Relaxed structures: Cmc21 Bi2GeO5(110) on I-42d MgGeAs2(110)

2 cells of Bi2GeO5(110) on 2 of MgGeAs2(110), with [1-10] along [1-10]; the film is strained by +3.4% and +1.3% in the plane and −0.9% along its normal. The learned potential PET-MAD placed the film on the substrate, for up to three pairs of terminations. DFT then relaxed up to 6 Å on each side of the interface, with the rest of the substrate held and the rest of the film rigid, and the same atoms of each slab alone.

The interface (44 As, 32 Bi, 38 Ge, 22 Mg and 80 O atoms), relaxed in r2SCAN+rVV10:
216
Lattice="5.0837 6.695 0 -8.8169 6.695 0 0 0 56" pbc="T T F"
As -6.349 7.33 6.522
As 0.602 7.33 6.522
As -1.731 4.189 6.893
As -3.597 10.884 6.893
Mg -6.001 9.782 7.297
Mg 0.949 9.782 7.297
Ge -8.328 6.536 7.388
Ge -1.378 6.536 7.388
As -1.062 0.876 8.9
Mg -5.393 6.704 8.919
Mg 1.557 6.704 8.919
As -2.928 7.571 8.9
Ge -0.911 3.312 9.015
Ge -2.778 10.007 9.015
As 1.388 4.115 9.183
As -0.479 10.809 9.183
As -2.069 4.086 11.035
As -3.935 10.781 11.035
Ge -4.387 3.351 11.161
Mg -1.876 6.686 11.151
Mg 5.074 6.686 11.151
As -6.366 7.608 11.219
As 0.585 7.608 11.219
Ge -6.253 10.046 11.161
As -5.448 4.267 13.145
As 1.503 4.267 13.145
Mg -0.933 3.348 13.249
Ge -5.342 6.695 13.249
Ge 1.609 6.695 13.249
Mg -2.8 10.043 13.249
As -3.031 7.449 13.353
As 3.919 7.449 13.353
As -6.507 7.449 15.247
As 0.444 7.449 15.247
Ge 0 0 15.351
Mg -4.408 3.348 15.351
Mg 2.542 3.348 15.351
Ge -1.867 6.695 15.351
As -1.973 4.267 15.454
As -3.839 10.962 15.454
As -1.039 0.92 17.348
As -2.906 7.614 17.348
Ge -0.933 3.348 17.452
Mg -5.342 6.695 17.452
Mg 1.609 6.695 17.452
Ge -2.8 10.043 17.452
As 1.377 4.102 17.556
As -0.49 10.797 17.556
As -2.098 4.102 19.45
As -3.965 10.797 19.45
Mg 0 0 19.554
Ge -4.408 3.348 19.554
Ge 2.542 3.348 19.554
Mg -1.867 6.695 19.554
As -6.381 7.614 19.658
As 0.569 7.614 19.658
As -5.448 4.267 21.551
As 1.503 4.267 21.551
Mg -0.933 3.348 21.655
Ge -5.342 6.695 21.655
Ge 1.609 6.695 21.655
Mg -2.8 10.043 21.655
As -3.031 7.449 21.759
As 3.919 7.449 21.759
As -6.538 7.476 23.612
Ge -1.855 6.689 23.75
As 0.475 7.398 23.698
Mg 2.501 3.399 23.806
As -1.996 4.256 23.822
Ge 5.05 6.704 23.79
Mg 0.662 9.991 23.76
As -3.851 10.966 23.87
Ge -0.911 3.236 25.742
Mg -5.343 6.589 25.709
As -2.928 7.609 25.725
As -0.863 0.827 25.922
Ge -2.822 10.048 25.874
As 1.338 4.208 26.042
Mg 1.687 6.842 25.997
As -0.492 10.71 26.011
As -2.229 4.18 27.61
As -6.798 7.388 27.681
Ge -6.163 9.719 27.723
Mg -1.691 6.822 27.844
As -3.864 10.464 28.014
Ge 0.548 9.945 28.067
As 0.75 7.584 28.341
O 1.89 3.529 29.349
Mg -3.848 12.822 29.342
O -5.326 4.271 29.475
O -2.652 6.921 29.505
Bi -0.816 3.228 29.726
Bi -5.25 6.567 29.732
O -1.019 1.091 29.836
O -7.266 6.028 30.52
O -2.723 2.963 30.682
Ge 2.759 3.86 30.824
O 3.715 5.283 30.769
Ge -1.762 7.163 30.95
Bi 2.203 7.517 30.941
Bi -1.887 10.531 30.992
O -0.723 8.524 31.188
O -5.112 9.088 31.245
O -0.783 5.689 31.273
O 1.473 3.97 32.078
O -3.006 7.249 32.26
Bi -3.366 4.288 32.384
Bi -7.93 7.572 32.368
Ge 0.063 4.904 32.659
Ge -4.414 8.252 32.698
O -0.606 10.844 32.712
O 3.787 7.411 32.838
O -1.187 3.813 33.173
O -5.713 7.215 33.18
O 1.515 9.018 33.163
O -2.906 12.311 33.151
O 0.624 6.083 33.791
O -3.823 9.441 33.807
Bi -4.883 11.648 33.949
Bi -0.457 8.267 33.953
Bi -1.843 1.904 34.539
Bi -6.267 5.267 34.516
O 0.662 1.566 34.575
O -3.764 4.897 34.606
O 3.184 6.484 35.415
O -1.224 9.831 35.415
O 2.422 3.807 35.6
O -1.987 7.154 35.6
O 0.953 8.106 35.588
O -3.456 11.454 35.588
Ge 1.59 2.301 35.848
Ge -2.819 5.649 35.848
Bi 1.24 5.944 36.213
Bi -3.169 9.291 36.213
O -1.583 4.453 36.371
O -5.991 7.8 36.371
O 0.444 2.544 37.222
O -3.964 5.892 37.222
Bi 0.454 9.464 37.388
Bi -3.954 12.811 37.388
Ge -1.034 3.421 37.748
Ge -5.442 6.769 37.748
O -2.298 2.26 38.028
O -6.707 5.608 38.028
O 2.679 5.829 38.011
O -1.729 9.177 38.011
O 0.433 7.459 38.187
O -3.976 10.807 38.187
O -0.518 4.521 38.992
O -4.926 7.868 38.992
Bi -1.581 6.794 39.098
Bi -5.99 10.142 39.098
Bi 2.165 7.143 39.639
Bi -2.243 10.491 39.639
O 4.619 6.795 39.718
O 0.211 10.143 39.718
O 2.075 5.023 40.543
O -2.334 8.371 40.543
O 1.313 2.346 40.728
O -3.096 5.694 40.728
O -0.156 6.646 40.716
O -4.565 9.993 40.716
Ge 0.481 0.841 40.976
Ge -3.928 4.188 40.976
Bi 0.131 4.483 41.341
Bi -4.278 7.831 41.341
O -2.692 2.992 41.499
O -7.1 6.339 41.499
O -0.665 1.083 42.35
O -5.074 4.431 42.35
Bi -0.655 8.003 42.517
Bi -5.064 11.351 42.517
Ge -2.143 1.96 42.876
Ge -6.551 5.308 42.876
O 1.57 4.369 43.139
O -2.839 7.716 43.139
O 1.676 7.495 43.157
O -2.732 10.842 43.157
O -0.676 5.999 43.315
O -5.085 9.346 43.315
O -1.627 3.06 44.12
O -6.035 6.407 44.12
Bi -2.662 5.338 44.159
Bi -7.071 8.685 44.159
Bi 1.044 5.627 44.807
Bi -3.365 8.975 44.807
O 3.394 5.156 44.93
O -1.015 8.504 44.93
O -0.197 0.942 45.267
O -4.606 4.29 45.267
O 0.959 3.52 45.659
O -3.45 6.867 45.659
O -1.333 5.107 45.887
O -5.741 8.455 45.887
Ge 4.352 6.15 45.972
Ge -0.056 9.498 45.972
Bi -0.896 2.759 46.387
Bi -5.304 6.107 46.387
O 1.393 8.572 46.402
O -3.015 11.919 46.402
O 3.358 6.669 47.378
O -1.05 10.016 47.378
Bi -1.692 6.205 47.658
Ge 1.767 7.423 47.733
Bi -6.1 9.553 47.658
Ge -2.641 10.771 47.733
O 0.603 6.172 47.757
O -3.805 9.519 47.757
O 0.651 1.823 47.866
O -3.758 5.171 47.866
O -1.409 4.43 48.86
O -5.817 7.777 48.86
O 2.017 8.507 49.073
O -2.391 11.855 49.073
Bi -3.309 3.9 49.455
Bi -7.717 7.248 49.455

The strained slab of Cmc21 Bi2GeO5(110) alone (32 Bi, 16 Ge and 80 O atoms), relaxed in r2SCAN+rVV10:
128
Lattice="5.0837 6.695 0 -8.8169 6.695 0 0 0 33.6" pbc="T T F"
Bi -0.628 2.876 6.728
Bi -5.037 6.224 6.726
O 1.451 3.218 7.094
O -2.958 6.566 7.094
O -0.632 0.917 7.348
O -5.041 4.265 7.348
O -1.954 2.99 8.32
O -6.362 6.338 8.319
Ge 2.418 3.749 8.441
O 3.306 5.211 8.431
Ge -1.99 7.097 8.441
O -1.102 8.559 8.431
Bi 2.653 7.406 8.538
Bi -1.755 10.754 8.538
O -0.83 5.769 8.797
O -5.239 9.116 8.797
O 1.203 3.784 9.764
Bi -3.289 4.217 9.777
O -3.205 7.131 9.764
Bi -7.697 7.564 9.777
Ge -0.066 4.942 10.201
Ge -4.474 8.29 10.201
O 3.816 7.349 10.292
O -0.592 10.697 10.292
O 1.567 8.922 10.501
O -2.842 12.269 10.501
O -1.364 4.05 10.919
O -5.772 7.397 10.92
O 0.673 6.125 11.228
O -3.736 9.473 11.228
Bi -0.431 8.264 11.36
Bi -4.84 11.611 11.36
O 0.598 1.546 12.045
Bi -1.829 1.866 12.021
O -3.81 4.894 12.045
Bi -6.237 5.213 12.021
O 3.18 6.463 12.849
O -1.228 9.81 12.849
O 2.418 3.786 13.034
O -1.991 7.133 13.034
O 0.949 8.085 13.022
O -3.46 11.433 13.022
Ge 1.586 2.28 13.282
Ge -2.823 5.628 13.282
Bi 1.236 5.923 13.647
Bi -3.173 9.271 13.647
O -1.587 4.432 13.805
O -5.995 7.779 13.805
O 0.44 2.523 14.656
O -3.968 5.871 14.656
Bi 0.45 9.443 14.822
Bi -3.958 12.79 14.822
Ge -1.038 3.4 15.182
Ge -5.446 6.748 15.182
O 2.675 5.808 15.445
O -1.733 9.156 15.445
O -2.302 2.239 15.462
O -6.711 5.587 15.462
O 0.429 7.438 15.621
O -3.98 10.786 15.621
O -0.522 4.5 16.426
O -4.93 7.847 16.426
Bi -1.585 6.773 16.532
Bi -5.994 10.121 16.532
Bi 2.161 7.122 17.073
Bi -2.247 10.47 17.073
O 4.615 6.774 17.152
O 0.207 10.122 17.152
O 2.071 5.002 17.977
O -2.338 8.35 17.977
O 1.309 2.325 18.162
O -3.1 5.673 18.162
O -0.16 6.625 18.15
O -4.569 9.972 18.15
Ge 0.477 0.82 18.41
Ge -3.932 4.167 18.41
Bi 0.127 4.462 18.775
Bi -4.282 7.81 18.775
O -2.696 2.971 18.933
O -7.104 6.318 18.933
O -0.669 1.062 19.784
O -5.078 4.41 19.784
Bi -0.659 7.982 19.951
Bi -5.068 11.329 19.951
Ge -2.147 1.94 20.31
Ge -6.555 5.287 20.31
O 1.566 4.348 20.573
O 1.672 7.473 20.591
O -2.843 7.695 20.573
O -2.736 10.821 20.591
O -0.68 5.978 20.749
O -5.089 9.325 20.749
O -1.631 3.039 21.554
Bi -2.666 5.317 21.593
O -6.039 6.386 21.554
Bi -7.075 8.664 21.593
Bi 1.04 5.606 22.241
Bi -3.369 8.954 22.241
O 3.39 5.135 22.364
O -1.019 8.483 22.364
O -0.201 0.921 22.701
O -4.61 4.269 22.701
O 0.955 3.499 23.093
O -3.454 6.846 23.093
O -1.337 5.086 23.321
O -5.745 8.434 23.321
Ge 4.348 6.129 23.406
Ge -0.06 9.476 23.406
Bi -0.9 2.738 23.821
Bi -5.308 6.086 23.821
O 1.389 8.551 23.836
O -3.019 11.899 23.836
O 3.354 6.648 24.812
O -1.054 9.995 24.812
Bi -1.696 6.184 25.092
Bi -6.104 9.532 25.092
O 0.599 6.151 25.191
Ge 1.763 7.402 25.167
O -3.809 9.498 25.191
Ge -2.645 10.75 25.167
O 0.647 1.802 25.3
O -3.762 5.15 25.3
O -1.413 4.409 26.294
O -5.821 7.756 26.294
O 2.013 8.486 26.507
O -2.395 11.834 26.507
Bi -3.313 3.879 26.889
Bi -7.721 7.227 26.889
